Relaxed point defects in AgSiCuBeTe4 (P2)

Each is one defect in a periodic cell, named by the atoms that it adds and removes. Nearby atoms may have rearranged, and its site needn't be the most stable one. Unless it was free, the lattice is the bulk crystal's, which may come from another functional.

One interstitial H atom (Ag8Be8Cu8HSi8Te32, charge +1), relaxed in r2SCAN:
65
Lattice="-12.1339 0 -0.0111 -6.0669 -11.5801 -0.0055 -6.0771 0 12.0909" pbc="T T T"
Ag -12.156 -11.562 -0.007
Be -9.157 -2.982 -0.008
Ag -0.013 -0.016 0.011
Te -13.759 -4.439 1.318
Te -4.836 -7.529 1.353
Te -7.729 -4.45 1.365
Te -10.719 -7.373 1.541
Te -10.461 -1.55 1.498
Te -4.387 -1.53 1.484
Te -7.675 -10.063 1.629
Te -13.722 -10.029 1.645
H -16.093 -6.372 2.361
Be -12.149 -8.718 3.011
Cu -9.127 -5.927 3.016
Ag -12.171 -3.027 3.035
Ag -6.116 -2.98 2.995
Si -9.123 -0.022 3.023
Si -3.058 -0.035 3.043
Be -6.178 -8.779 3.073
Cu -14.843 -5.623 3.298
Te -16.675 -10.023 4.376
Te -10.613 -10.044 4.385
Te -7.537 -7.346 4.505
Te -13.526 -7.388 4.572
Te -13.87 -1.551 4.577
Te -7.814 -1.545 4.576
Te -10.549 -4.467 4.669
Te -16.651 -4.416 4.668
Ag -18.206 -11.57 6.036
Cu -15.201 -8.689 6.047
Cu -9.132 -8.69 6.031
Si -18.218 -5.907 6.044
Be -9.136 -2.993 6.041
Ag -6.074 -0.009 6.049
Si -12.116 -5.882 6.088
Be -15.192 -2.974 6.055
Te -13.772 -4.455 7.41
Te -7.694 -4.453 7.399
Te -16.51 -1.54 7.533
Te -10.446 -1.537 7.523
Te -16.799 -7.369 7.587
Te -10.709 -7.371 7.611
Te -13.72 -10.053 7.68
Te -19.788 -10.039 7.67
Be -18.246 -8.715 9.049
Be -12.171 -8.718 9.046
Cu -15.203 -5.902 9.031
Cu -9.105 -5.913 9.04
Ag -18.232 -2.999 9.055
Ag -12.172 -2.977 9.056
Si -15.173 -0.024 9.061
Si -9.127 -0.018 9.07
Te -10.633 -10.063 10.417
Te -16.697 -10.038 10.417
Te -13.626 -7.361 10.514
Te -19.661 -7.342 10.532
Te -7.822 -1.553 10.617
Te -13.887 -1.549 10.631
Te -16.63 -4.465 10.698
Te -10.552 -4.453 10.685
Cu -21.229 -8.742 12.018
Si -12.247 -5.807 11.985
Cu -15.213 -8.695 12.059
Si -18.205 -5.907 12.078
Be -9.168 -2.964 12.083

One interstitial H atom (Ag8Be8Cu8HSi8Te32, charge -1), relaxed in r2SCAN:
65
Lattice="-12.1339 0 -0.0111 -6.0669 -11.5801 -0.0055 -6.0771 0 12.0909" pbc="T T T"
Cu -15.12 -8.68 0.04
Cu -9.101 -8.691 0.007
Si -12.107 -5.884 -0.002
Si -6.062 -5.869 0.01
Be -3.052 -2.995 0.005
Ag -12.119 -0.009 -0.006
Te -7.675 -4.417 1.345
Te -13.742 -4.457 1.359
Te -4.638 -7.362 1.55
Te -10.409 -1.543 1.47
Te -4.368 -1.514 1.468
Te -13.644 -10.075 1.637
Te -10.703 -7.366 1.562
Te -7.619 -10.046 1.653
Be -18.204 -8.706 3.011
Be -12.132 -8.733 3.039
Cu -15.139 -5.941 2.986
Cu -9.088 -5.878 2.98
Ag -12.126 -2.989 3.01
Ag -6.052 -2.993 3.023
Si -9.1 -0.014 3.008
Si -3.031 -0.021 3.035
Te -10.582 -10.051 4.418
Te -16.648 -10.036 4.382
Te -13.567 -7.37 4.51
Te -7.49 -7.314 4.46
Te -16.588 -4.505 4.62
Te -13.855 -1.559 4.571
Te -7.828 -1.573 4.558
Te -10.54 -4.474 4.66
Cu -9.038 -8.667 6.019
Si -18.185 -5.904 6.026
Be -15.169 -3.065 6.003
Ag -6.063 -0.102 6.021
Ag -12.084 -0.044 6.042
Cu -15.148 -8.714 6.068
Si -12.12 -5.911 6.053
Be -9.129 -3.014 6.051
Te -7.703 -4.506 7.401
Te -13.701 -4.44 7.402
Te -16.539 -1.738 7.449
Te -19.642 -9.968 7.634
Te -10.709 -7.388 7.596
Te -16.745 -7.347 7.594
Te -10.42 -1.578 7.574
H -10.387 -10.435 7.678
Te -13.646 -10.063 7.706
Si -21.644 -11.218 8.605
Cu -15.153 -5.865 9.038
Be -18.168 -8.7 9.082
Cu -9.116 -5.942 9.086
Ag -18.247 -3.073 9.081
Si -9.084 -0.017 9.074
Be -12.164 -8.672 9.15
Ag -12.229 -2.903 9.179
Te -16.649 -10.056 10.454
Te -10.619 -9.938 10.532
Te -14.078 -1.413 10.455
Te -19.624 -7.353 10.561
Te -13.616 -7.301 10.567
Te -7.786 -1.561 10.628
Te -10.553 -4.45 10.702
Te -16.59 -4.449 10.73
Be -15.111 -2.903 12.014
Ag -12.228 -0.123 11.963

One interstitial H atom (Ag8Be8Cu8HSi8Te32, atomic moments summing to 0.6 μB), relaxed in r2SCAN:
65
Lattice="-12.1339 0 -0.0111 -6.0669 -11.5801 -0.0055 -6.0771 0 12.0909" pbc="T T T"
Ag -12.155 -11.575 0.002
Be -9.142 -2.986 -0.003
Ag -0.016 -0.004 0.005
Te -4.86 -7.6 1.319
Te -13.733 -4.434 1.306
Te -7.729 -4.466 1.367
Te -10.713 -7.376 1.544
Te -4.394 -1.566 1.478
Te -10.457 -1.547 1.489
Te -7.66 -10.057 1.637
Te -13.708 -10.027 1.652
H -16.126 -6.207 2.365
Be -12.15 -8.708 3.027
Cu -9.128 -5.925 3.016
Ag -12.168 -3.018 3.032
Ag -6.113 -3.002 3.01
Si -9.12 -0.022 3.022
Si -3.069 -0.038 3.029
Be -6.165 -8.76 3.059
Cu -14.893 -5.641 3.24
Te -16.672 -10.022 4.377
Te -10.616 -10.039 4.396
Te -7.532 -7.341 4.509
Te -13.542 -7.354 4.55
Te -13.878 -1.559 4.571
Te -7.813 -1.554 4.577
Te -10.549 -4.471 4.67
Te -16.646 -4.42 4.688
Ag -18.216 -11.57 6.024
Cu -15.188 -8.686 6.042
Cu -9.123 -8.689 6.046
Be -15.189 -2.987 6.047
Be -9.138 -2.999 6.044
Ag -6.074 -0.014 6.047
Si -18.22 -5.894 6.051
Si -12.118 -5.891 6.088
Te -13.766 -4.455 7.407
Te -7.712 -4.461 7.417
Te -16.503 -1.567 7.506
Te -10.451 -1.539 7.518
Te -16.797 -7.37 7.581
Te -10.713 -7.379 7.622
Te -13.71 -10.055 7.684
Te -19.781 -10.047 7.678
Be -18.237 -8.718 9.049
Cu -15.212 -5.892 9.015
Be -12.181 -8.711 9.077
Cu -9.115 -5.921 9.051
Ag -18.235 -2.991 9.053
Ag -12.166 -2.986 9.066
Si -15.212 -0.02 9.065
Si -9.127 -0.022 9.068
Te -16.695 -10.045 10.427
Te -10.627 -10.022 10.46
Te -19.639 -7.334 10.528
Te -13.663 -7.341 10.487
Te -7.826 -1.555 10.624
Te -13.888 -1.548 10.627
Te -16.614 -4.455 10.688
Te -10.56 -4.482 10.69
Cu -21.19 -8.712 12.027
Si -12.239 -5.876 12.011
Cu -15.201 -8.691 12.063
Si -18.186 -5.892 12.074
Be -9.167 -2.99 12.076
